Relaxed surfaces of MgAl2Nb4O10 (Pnnm)

Miller indices refer to the conventional cell with roughly a = 5.0 Å, b = 25.1 Å, c = 3.0 Å. A slab's termination, or an adsorbate's site, needn't be the most stable one. Unless it was free, the lattice is the bulk crystal's, which may come from another functional.

A (010) slab (4 Al, 2 Mg, 8 Nb and 20 O atoms), relaxed in r2SCAN:
34
Lattice="2.9549 0 0 0 5.0313 0 0 0 39.9162" pbc="T T F"
O 1.477 4.257 7.294
Al 0 4.182 8.068
O 0 3.399 9.659
O 1.477 0.82 9.751
Nb 0 1.674 11.016
Nb 1.477 4.201 10.998
O 0 3.413 12.263
O 1.477 0.769 12.382
Mg 0 4.977 13.656
O 1.477 4.143 14.924
O 0 1.469 15.064
Nb 1.477 0.684 16.344
Nb 0 3.223 16.268
O 1.477 4.024 17.533
O 0 1.559 17.669
Al 0 1.551 19.41
O 1.477 0.716 19.918
O 0 3.232 19.998
Al 1.477 4.066 20.506
O 1.477 4.075 22.247
O 0 1.508 22.383
Nb 1.477 0.708 23.649
Nb 0 3.2 23.572
O 1.477 3.984 24.852
O 0 1.627 24.993
Mg 1.477 2.461 26.26
O 0 3.284 27.534
O 1.477 0.897 27.653
Nb 0 1.685 28.918
Nb 1.477 4.19 28.9
O 0 3.335 30.165
O 1.477 0.883 30.257
Al 1.477 1.667 31.849
O 0 1.742 32.623

A (010) slab (8 Al, 4 Mg, 16 Nb and 40 O atoms), relaxed in r2SCAN:
68
Lattice="5.8348 0 0 2.8421 5.0959 0 0 0 39.9972" pbc="T T F"
Mg 8.625 5.065 7.681
O 1.34 0.787 8.741
O 4.358 0.782 8.707
O 2.806 3.425 8.707
O 5.724 3.362 8.866
Nb 2.85 1.674 9.975
Nb 5.73 1.674 10.067
Nb 4.253 4.189 10.067
Nb 7.175 4.214 10.075
O 4.277 0.828 11.277
O 2.806 3.332 11.277
O 1.404 0.825 11.384
O 5.73 3.365 11.43
Al 1.386 0.814 13.125
Al 5.714 3.356 13.171
O 2.831 1.663 13.736
O 5.754 1.657 13.659
O 4.25 4.219 13.659
O 7.17 4.211 13.739
Al 4.3 0.812 14.243
Al 2.803 3.36 14.243
O 4.307 0.817 15.986
O 2.812 3.364 15.986
O 1.347 0.791 16.126
O 5.685 3.339 16.119
Nb 2.806 1.648 17.311
Nb 7.144 4.196 17.31
Nb 5.743 1.659 17.387
Nb 4.246 4.208 17.387
O 4.231 0.771 18.59
O 2.734 3.319 18.59
O 1.449 0.851 18.731
O 5.788 3.399 18.73
Mg 7.255 2.549 19.999
Mg 5.76 5.095 19.999
O 2.89 1.697 21.266
O 7.228 4.245 21.267
O 5.942 1.777 21.407
O 4.446 4.324 21.407
Nb 4.43 0.889 22.61
Nb 2.934 3.436 22.61
Nb 1.533 0.9 22.686
Nb 5.871 3.448 22.687
O 2.991 1.757 23.871
O 7.331 4.305 23.878
O 5.866 1.731 24.012
O 4.369 4.28 24.012
Al 5.873 1.736 25.754
Al 4.377 4.284 25.754
O 1.507 0.885 26.261
O 4.419 0.891 26.338
O 2.931 3.425 26.338
O 5.846 3.433 26.259
Al 7.301 4.288 26.826
Al 2.953 1.734 26.873
O 2.935 1.723 28.613
O 7.285 4.278 28.567
O 5.896 1.72 28.72
O 4.374 4.312 28.72
Nb 4.443 0.874 29.93
Nb 5.841 3.43 29.923
Nb 2.928 3.455 29.93
Nb 1.489 0.874 30.022
O 7.291 4.282 31.131
O 2.998 1.761 31.256
O 5.816 1.765 31.29
O 4.375 4.219 31.29
Mg 4.391 2.579 32.316

A (110) slab (12 Al, 6 Mg, 24 Nb and 60 O atoms), relaxed in r2SCAN:
102
Lattice="2.9549 0 0 0 25.7142 0 0 0 30.0488" pbc="T T F"
Al 0 7.271 7.359
O 0 5.587 7.817
Nb 1.477 16.887 7.93
O 1.477 8.032 8.133
O 0 18.241 8.241
O 0 3.108 8.443
Nb 1.477 4.465 8.808
Nb 0 24.879 8.928
O 1.477 13.158 9.027
O 0 15.819 9.044
O 1.477 10.622 9.365
O 1.477 0.619 9.497
Al 1.477 8.92 9.667
O 0 21.177 9.674
O 1.477 23.786 9.813
Nb 0 12.041 9.879
Mg 0 2.05 10.137
Mg 1.477 14.77 10.209
O 1.477 5.913 10.254
Nb 0 17.602 10.263
Al 1.477 20.816 10.372
O 0 8.544 10.601
O 1.477 3.413 10.698
O 1.477 19.029 10.83
O 0 13.714 11.232
Nb 0 4.889 11.308
O 1.477 16.521 11.292
Nb 1.477 25.205 11.326
O 0 11.219 11.762
O 0 0.877 11.855
O 1.477 21.667 12.042
Al 0 8.317 12.352
Nb 1.477 12.577 12.353
O 0 24.068 12.409
O 0 6.592 12.672
Al 0 22.306 12.685
Nb 1.477 18.044 12.764
O 1.477 8.956 13.098
O 0 4.053 13.266
O 0 19.418 13.303
Nb 0 0.032 13.808
Nb 1.477 5.463 13.783
O 1.477 14.109 13.828
O 0 16.901 13.935
O 1.477 11.533 14.266
O 1.477 1.532 14.443
O 0 22.123 14.483
Al 1.477 9.826 14.661
O 1.477 24.673 14.828
Nb 0 13.012 14.854
Mg 0 2.953 15.024
Mg 1.477 15.81 15.024
O 1.477 6.948 15.22
Nb 0 18.609 15.195
Al 1.477 21.795 15.388
O 1.477 4.375 15.606
O 0 9.498 15.566
O 1.477 20.088 15.783
O 0 14.72 16.114
Nb 0 5.874 16.241
O 1.477 17.511 16.221
Nb 1.477 0.444 16.266
O 0 12.203 16.745
O 0 1.853 16.783
O 1.477 22.665 16.951
Nb 1.477 13.577 17.285
Al 0 9.315 17.364
O 0 25.028 17.377
O 0 7.553 17.64
Nb 1.477 19.044 17.696
Al 0 23.304 17.697
O 1.477 9.954 18.006
O 0 5.03 18.194
O 0 20.402 18.287
Nb 0 1.018 18.741
Nb 1.477 6.416 18.723
O 1.477 15.1 18.757
O 0 17.906 18.817
O 1.477 12.592 19.219
O 1.477 2.494 19.351
O 0 23.077 19.448
Al 1.477 10.805 19.677
Nb 0 14.019 19.785
Mg 1.477 16.851 19.84
O 1.477 25.708 19.795
Mg 0 3.856 19.912
O 1.477 7.835 20.236
Nb 0 19.58 20.17
O 0 10.444 20.375
Al 1.477 22.701 20.382
O 1.477 5.288 20.552
O 1.477 20.998 20.684
O 0 15.802 21.004
O 1.477 18.463 21.021
Nb 0 6.742 21.121
Nb 1.477 1.441 21.241
O 0 2.799 21.605
O 0 13.38 21.808
O 1.477 23.589 21.916
Nb 1.477 14.734 22.119
O 0 0.319 22.232
Al 0 24.35 22.689

A (100) slab (12 Al, 6 Mg, 24 Nb and 60 O atoms), relaxed in r2SCAN:
102
Lattice="2.9549 0 0 0 25.2172 0 0 0 30.8649" pbc="T T F"
Nb 0 22.755 7.419
Al 0 5.729 7.509
O 0 3.988 7.619
O 0 1.434 7.755
O 1.477 21.491 7.997
O 1.477 24.028 8.295
Nb 1.477 2.696 8.373
O 1.477 6.326 8.414
Mg 0 0.071 9.221
Nb 1.477 22.523 9.848
O 1.477 1.302 10.025
Nb 1.477 15.121 9.982
O 1.477 18.902 9.98
O 1.477 3.839 10.071
Al 1.477 6.901 10.091
O 1.477 8.629 10.127
O 1.477 11.181 10.286
O 0 16.369 10.63
Al 0 19.393 10.592
O 0 23.786 10.641
O 0 21.235 10.686
O 0 13.811 10.83
Nb 0 2.631 10.907
O 0 6.351 10.933
Nb 0 9.921 10.908
Mg 1.477 12.536 11.748
Nb 0 15.279 12.395
O 0 18.889 12.398
Nb 0 22.582 12.387
O 0 4.032 12.577
Al 0 5.785 12.606
O 0 8.752 12.596
O 0 11.303 12.557
O 0 1.426 12.658
O 1.477 14.024 13.189
O 1.477 16.607 13.233
Al 1.477 18.388 13.154
O 1.477 21.343 13.189
O 1.477 23.935 13.311
Nb 1.477 2.704 13.443
Nb 1.477 9.969 13.44
O 1.477 6.267 13.46
Mg 0 25.207 14.16
Nb 1.477 15.235 14.934
O 1.477 18.924 14.88
Nb 1.477 22.508 14.885
O 1.477 1.28 15.014
O 1.477 3.88 15.142
O 1.477 8.568 15.111
Al 1.477 6.816 15.163
O 1.477 11.18 15.191
O 0 16.489 15.723
Al 0 19.424 15.702
O 0 23.788 15.673
O 0 21.176 15.754
Nb 0 2.626 15.931
O 0 13.889 15.851
O 0 6.316 15.984
Nb 0 9.9 15.98
Mg 1.477 12.599 16.705
Nb 0 15.313 17.422
O 0 18.876 17.404
Nb 0 22.578 17.425
O 0 3.998 17.632
O 0 11.326 17.554
O 0 1.415 17.676
Al 0 5.78 17.711
O 0 8.735 17.676
O 1.477 14.034 18.207
O 1.477 16.641 18.288
Al 1.477 18.393 18.259
O 1.477 21.36 18.269
O 1.477 23.912 18.308
Nb 1.477 2.671 18.47
O 1.477 6.281 18.467
Nb 1.477 9.974 18.478
Mg 0 25.145 19.117
O 1.477 18.959 19.932
O 1.477 1.202 20.035
Nb 1.477 15.24 19.958
Nb 1.477 22.529 19.957
O 1.477 3.76 20.235
O 1.477 8.627 20.178
O 1.477 11.178 20.224
Al 1.477 6.785 20.273
O 0 23.789 20.579
O 0 21.238 20.737
O 0 13.91 20.84
O 0 16.448 20.794
Al 0 19.51 20.774
Nb 0 2.512 20.883
O 0 6.293 20.885
Nb 0 9.914 21.017
Mg 1.477 12.68 21.644
Nb 0 15.304 22.492
O 0 18.935 22.451
O 0 11.419 22.57
O 0 8.883 22.868
O 1.477 14.043 23.11
O 1.477 16.597 23.246
Nb 1.477 10.147 23.446
Al 1.477 18.338 23.356

A (130) slab (12 Al, 6 Mg, 24 Nb and 60 O atoms), relaxed in r2SCAN:
102
Lattice="2.9549 0 0 0 29.3894 0 0 0 29.1073" pbc="T T F"
O 0 22.532 7.354
Nb 1.477 21.156 7.5
O 0 25.828 7.794
O 0 5.433 8.341
Nb 1.477 6.868 8.295
Al 1.477 25.698 8.567
O 0 20.501 8.897
O 1.477 8.708 8.969
O 0 0.164 9.445
Nb 0 22.589 9.477
O 1.477 24.123 9.551
O 1.477 17.959 9.751
O 1.477 27.093 9.797
Al 0 11.8 10.026
Al 0 27.953 10.139
Nb 0 1.839 10.294
O 1.477 3.463 10.258
Mg 0 5.022 10.309
Mg 1.477 19.876 10.342
O 1.477 6.56 10.351
Nb 0 8.201 10.381
O 1.477 12.748 10.599
O 1.477 21.893 10.797
O 1.477 15.655 10.872
Nb 0 17.17 10.912
O 0 10.286 11.012
O 1.477 1.253 11.629
O 0 19.198 11.649
Al 1.477 14.133 11.709
Nb 1.477 23.815 11.697
O 0 25.276 11.757
O 0 28.226 11.962
Nb 1.477 3.185 12.408
O 0 4.681 12.353
O 0 8.138 12.492
Nb 1.477 9.645 12.461
O 0 14.117 12.711
Al 1.477 28.232 12.91
O 0 17.015 12.96
Nb 1.477 18.493 13.083
O 0 23.123 13.181
O 1.477 11.526 13.286
O 0 2.523 13.83
Nb 0 25.159 13.804
O 1.477 26.746 13.871
O 1.477 20.428 13.971
O 1.477 0.139 14.171
Al 0 14.532 14.427
Nb 0 4.605 14.489
O 1.477 6.231 14.548
Mg 0 7.752 14.554
O 1.477 9.273 14.559
Nb 0 10.899 14.619
Mg 1.477 22.447 14.554
Al 0 0.972 14.68
O 1.477 15.365 14.937
O 1.477 24.465 15.136
O 1.477 18.148 15.236
O 0 12.981 15.277
Nb 0 19.735 15.303
O 1.477 3.978 15.822
O 0 21.77 15.927
Nb 1.477 26.4 16.024
O 0 27.878 16.147
Al 1.477 16.662 16.197
O 0 1.387 16.397
Nb 1.477 5.859 16.646
O 0 7.366 16.615
Nb 1.477 12.319 16.699
O 0 10.823 16.754
O 0 16.668 17.145
O 0 19.617 17.35
Al 1.477 1.371 17.399
Nb 1.477 21.079 17.41
O 1.477 14.251 17.478
O 0 25.695 17.458
O 0 5.218 18.095
Nb 0 27.723 18.195
O 1.477 29.238 18.235
O 1.477 23 18.31
O 1.477 2.757 18.509
Nb 0 7.303 18.727
O 1.477 8.944 18.757
Mg 0 10.483 18.799
O 1.477 12.041 18.85
Nb 0 13.665 18.814
Mg 1.477 25.018 18.765
Al 0 16.94 18.969
Al 0 3.704 19.081
O 1.477 17.801 19.311
O 1.477 26.935 19.357
O 1.477 20.77 19.556
Nb 0 22.304 19.631
O 0 15.34 19.662
O 1.477 6.796 20.139
O 0 24.392 20.21
Al 1.477 19.196 20.54
Nb 1.477 8.636 20.812
O 0 10.071 20.766
O 0 19.065 21.314
Nb 1.477 23.737 21.607
O 0 22.362 21.753

A (010) slab (12 Al, 6 Mg, 24 Nb and 60 O atoms), relaxed in r2SCAN with the first 72 atoms held:
102
Lattice="5.0313 0 0 0 8.8646 0 0 0 39.9972" pbc="T T F"
Nb 1.753 0 11.629
Nb 4.292 1.477 11.553
Nb 1.753 2.955 11.629
Nb 4.292 4.432 11.553
Nb 1.753 5.91 11.629
Nb 4.292 7.387 11.553
O 3.507 0 12.833
O 3.507 2.955 12.833
O 3.507 5.91 12.833
O 0.834 1.477 12.973
O 0.834 4.432 12.973
O 0.834 7.387 12.973
Mg 0 0 14.242
Mg 0 2.955 14.242
Mg 0 5.91 14.242
O 4.197 1.477 15.511
O 4.197 4.432 15.511
O 4.197 7.387 15.511
O 1.524 0 15.652
O 1.524 2.955 15.652
O 1.524 5.91 15.652
Nb 3.278 0 16.856
Nb 0.739 1.477 16.932
Nb 3.278 2.955 16.856
Nb 0.739 4.432 16.932
Nb 3.278 5.91 16.856
Nb 0.739 7.387 16.932
O 4.079 1.477 18.122
O 4.079 4.432 18.122
O 4.079 7.387 18.122
O 1.614 0 18.257
O 1.614 2.955 18.257
O 1.614 5.91 18.257
Al 1.605 0 19.999
Al 1.605 2.955 19.999
Al 1.605 5.91 19.999
O 0.77 1.477 20.506
O 0.77 4.432 20.506
O 0.77 7.387 20.506
O 3.286 0 20.587
O 3.286 2.955 20.587
O 3.286 5.91 20.587
Al 4.121 1.477 21.095
Al 4.121 4.432 21.095
Al 4.121 7.387 21.095
O 4.13 1.477 22.836
O 4.13 4.432 22.836
O 4.13 7.387 22.836
O 1.563 0 22.972
O 1.563 2.955 22.972
O 1.563 5.91 22.972
Nb 3.255 0 24.162
Nb 0.762 1.477 24.238
Nb 3.255 2.955 24.162
Nb 0.762 4.432 24.238
Nb 3.255 5.91 24.162
Nb 0.762 7.387 24.238
O 4.04 1.477 25.442
O 4.04 4.432 25.442
O 4.04 7.387 25.442
O 1.681 0 25.582
O 1.681 2.955 25.582
O 1.681 5.91 25.582
Mg 2.516 1.477 26.851
Mg 2.516 4.432 26.851
Mg 2.516 7.387 26.851
O 3.35 0 28.12
O 3.35 2.955 28.12
O 3.35 5.91 28.12
O 0.992 1.477 28.26
O 0.992 4.432 28.26
O 0.992 7.387 28.26
O 1.871 3.134 7.833
O 1.871 8.686 7.833
O 4.276 1.477 7.982
O 4.278 4.455 8.055
O 1.702 5.91 8.077
O 4.278 7.365 8.055
Al 3.434 0.086 8.379
Al 3.434 2.869 8.379
Al 0.941 4.346 8.454
Al 3.406 5.91 8.458
Al 0.941 7.473 8.454
O 3.431 2.965 10.262
O 0.942 4.43 10.28
O 3.424 5.91 10.261
O 0.942 7.389 10.28
O 3.431 8.854 10.262
O 0.956 1.477 10.433
Nb 4.286 1.477 29.324
Nb 4.301 4.435 29.484
Nb 4.301 7.384 29.484
Nb 1.734 2.965 29.582
Nb 1.76 5.91 29.583
Nb 1.734 8.854 29.582
O 0.891 4.42 30.735
O 3.479 5.91 30.667
O 0.891 7.399 30.735
O 3.519 0.143 30.785
O 0.767 1.477 30.824
O 3.519 2.812 30.785
Al 4.252 1.477 31.916
